Relaxed crystal structures

ZrCuGa (P63mc), relaxed in PBE:
{"group": "P6_3mc", "cell": {"a": 4.215, "c": 6.57}, "sites": [["Zr", "2a", 0, 0, 0], ["Cu", "2b", "1/3", "2/3", 0.3025], ["Ga", "2b", "1/3", "2/3", 0.7287]]}

ScCuGe (P63mc), relaxed in PBE:
{"group": "P6_3mc", "cell": {"a": 4.171, "c": 6.61}, "sites": [["Sc", "2a", 0, 0, 0], ["Cu", "2b", "1/3", "2/3", 0.3064], ["Ge", "2b", "1/3", "2/3", 0.7184]]}
